Relaxed structures from a DFT study of these cases:
- solid Hf(C5Me5)(C6H13N2)(Me)2 (C6H13N2 has SMILES CCN=C(C)[N-]CC); molecular crystal, 4 formula units per primitive cell
- gaseous Hf(C5Me5)(C6H13N2)(Me)2 (C6H13N2 has SMILES CCN=C(C)[N-]CC); 4 formula units per primitive cell

They can include metastable forms, forms that only their symmetry keeps from distorting, and reference structures, such as a clean host or a free molecule. Many lattices were held, and may come from another functional.

The crystal (HfC18H34N2), relaxed in rev-vdW-DF2 with the lattice free:
{"group": "P2_12_12_1", "cell": {"a": 8.016, "b": 15.214, "c": 15.629}, "sites": [["C", "4a", 0.0254, 0.1447, 0.4184], ["C", "4a", 0.0267, 0.3541, 0.4187], ["C", "4a", 0.0366, 0.7502, 0.5567], ["C", "4a", 0.0464, 0.3579, 0.2063], ["C", "4a", 0.0472, 0.1426, 0.2063], ["C", "4a", 0.0476, 0.7497, 0.8103], ["C", "4a", 0.11, 0.7967, 0.1151], ["C", "4a", 0.1105, 0.7027, 0.1153], ["C", "4a", 0.1183, 0.2504, 0.8888], ["C", "4a", 0.1306, 0.2498, 0.6612], ["C", "4a", 0.1342, 0.0897, 0.8791], ["C", "4a", 0.1374, 0.4113, 0.8794], ["C", "4a", 0.1719, 0.4195, 0.6509], ["C", "4a", 0.174, 0.0803, 0.6501], ["C", "4a", 0.2121, 0.0514, 0.9603], ["C", "4a", 0.214, 0.4484, 0.9614], ["C", "4a", 0.2293, 0.326, 0.6439], ["C", "4a", 0.23, 0.174, 0.6436], ["H", "4a", 0.0005, 0.9143, 0.6172], ["H", "4a", 0.0036, 0.5878, 0.6163], ["H", "4a", 0.0077, 0.5761, 0.2875], ["H", "4a", 0.0087, 0.9244, 0.2871], ["H", "4a", 0.0154, 0.1383, 0.4886], ["H", "4a", 0.0181, 0.3595, 0.4891], ["H", "4a", 0.0193, 0.0783, 0.3906], ["H", "4a", 0.02, 0.4209, 0.3919], ["H", "4a", 0.0383, 0.694, 0.5126], ["H", "4a", 0.0484, 0.8109, 0.5191], ["H", "4a", 0.0632, 0.4256, 0.6935], ["H", "4a", 0.064, 0.0738, 0.6918], ["H", "4a", 0.0776, 0.8072, 0.7703], ["H", "4a", 0.0788, 0.6905, 0.7731], ["H", "4a", 0.0856, 0.3511, 0.1385], ["H", "4a", 0.0877, 0.1497, 0.1387], ["H", "4a", 0.1324, 0.7514, 0.8661], ["H", "4a", 0.134, 0.4451, 0.5878], ["H", "4a", 0.1384, 0.0544, 0.5867], ["H", "4a", 0.1482, 0.7449, 0.598], ["H", "4a", 0.1488, 0.5527, 0.4569], ["H", "4a", 0.1505, 0.1714, 0.405], ["H", "4a", 0.1508, 0.9485, 0.4549], ["H", "4a", 0.1515, 0.3277, 0.4042], ["H", "4a", 0.1605, 0.3563, 0.2459], ["H", "4a", 0.1607, 0.1442, 0.2464], ["H", "4a", 0.1678, 0.0467, 0.8249], ["H", "4a", 0.1709, 0.983, 0.9702], ["H", "4a", 0.174, 0.4541, 0.8256], ["H", "4a", 0.1742, 0.517, 0.9714], ["H", "4a", 0.1771, 0.41, 0.0181], ["H", "4a", 0.1778, 0.0896, 0.0176], ["H", "4a", 0.2277, 0.9635, 0.1751], ["H", "4a", 0.2297, 0.5363, 0.1749], ["Hf", "4a", 0.1401, 0.7501, 0.2691], ["N", "4a", 0.193, 0.1776, 0.8598], ["N", "4a", 0.1942, 0.323, 0.8601]]}

A free molecule (18 C, 34 H, 1 Hf and 2 N atoms), relaxed in rev-vdW-DF2:
55
pbc="F F F"
H -2.728 1.417 -2.648
H -3.567 2.34 -1.376
H -2.875 3.192 -2.778
H -3.205 -1.788 1.747
H -3.534 -1.365 3.45
H -3.932 -0.213 2.152
H -3.632 2.039 1.081
H -2.356 3.273 1.064
H -2.549 2.198 2.48
H 2.715 2.169 1.865
H 1.079 1.622 2.293
H 1.324 2.648 0.866
H 3.328 2.062 -1.854
H 1.743 2.634 -1.296
H 1.857 1.56 -2.709
H 2.835 -1.29 2.977
H 1.268 -0.466 3.092
H 1.345 -2.168 2.581
H 2.324 -0.599 -3.365
H 2.348 -2.274 -2.784
H 3.821 -1.286 -2.694
H 1.896 -3.557 0.838
H 2.164 -3.59 -0.913
H 3.53 -3.305 0.185
H -0.574 2.568 -2.082
H -1.371 3.485 -0.801
H -1.107 -1.149 2.962
H -1.791 0.428 3.365
H -1.654 -0.804 -2.66
H -0.143 -1.645 -3.065
H -0.245 0.125 -3.216
H -1.9 -2.608 -0.176
H -0.379 -3.401 -0.636
H -0.678 -2.967 1.064
N -1.084 1.417 -0.443
N -1.264 0.116 1.336
C -2.719 2.357 -2.077
C -3.2 -0.967 2.479
C -2.594 2.249 1.384
C 1.755 1.819 1.447
C 2.274 1.764 -1.711
C 1.844 -1.19 2.499
C 2.722 -1.26 -2.581
C 2.46 -3.088 0.02
C -1.386 2.515 -1.338
C -1.794 -0.369 2.594
C -0.549 -0.734 -2.589
C -0.809 -2.623 0.021
C -1.652 1.257 0.756
C 1.948 0.596 0.601
C 2.173 0.571 -0.81
C 1.981 -0.753 1.072
C 2.342 -0.789 -1.211
C 2.224 -1.61 -0.043
Hf -0.027 -0.566 -0.414

A free molecule (18 C, 34 H, 1 Hf and 2 N atoms), relaxed in rev-vdW-DF2:
55
pbc="F F F"
H 3.465 -1.818 -1.135
H 3.93 -2.134 0.555
H 3.71 -3.495 -0.573
H 2.384 2.773 1.796
H 2.187 2.975 3.56
H 3.06 1.563 2.916
H 2.112 -2.347 2.76
H 1.764 -0.869 3.704
H 3.229 -0.968 2.706
H -3.472 -0.082 2.105
H -2.201 1.14 2.307
H -1.799 -0.583 2.437
H -2.803 -2.925 0.29
H -1.35 -2.492 1.218
H -1.194 -3.14 -0.427
H -3.718 2.724 -0.172
H -2.281 2.878 0.858
H -2.191 3.325 -0.854
H -2.596 -2.045 -3.218
H -1.006 -2.539 -2.601
H -1.131 -1.179 -3.731
H -3.089 1.504 -3.494
H -1.755 2.528 -2.923
H -1.41 1.06 -3.86
H 1.281 -2.999 -0.767
H 1.707 -3.311 0.917
H 0.062 2.182 2.541
H 0.701 0.963 3.647
H 1.299 -1.185 -2.689
H 2.342 0.182 -2.238
H 0.951 0.447 -3.308
H 1.764 2.64 -0.668
H 0.343 3.03 -1.659
H 0.267 3.199 0.111
N 1.255 -1.304 0.413
N 0.825 0.522 1.579
C 3.325 -2.503 -0.287
C 2.209 2.239 2.741
C 2.165 -1.25 2.756
C -2.413 0.146 1.887
C -1.796 -2.477 0.212
C -2.621 2.599 -0.151
C -1.617 -1.665 -2.874
C -2.064 1.484 -3.085
C 1.842 -2.587 0.089
C 0.889 1.464 2.676
C 1.288 -0.114 -2.416
C 0.658 2.566 -0.705
C 1.419 -0.676 1.581
C -2.151 0.096 0.412
C -1.872 -1.086 -0.343
C -2.241 1.193 -0.5
C -1.79 -0.722 -1.723
C -2.012 0.687 -1.817
Hf 0.14 0.387 -0.555
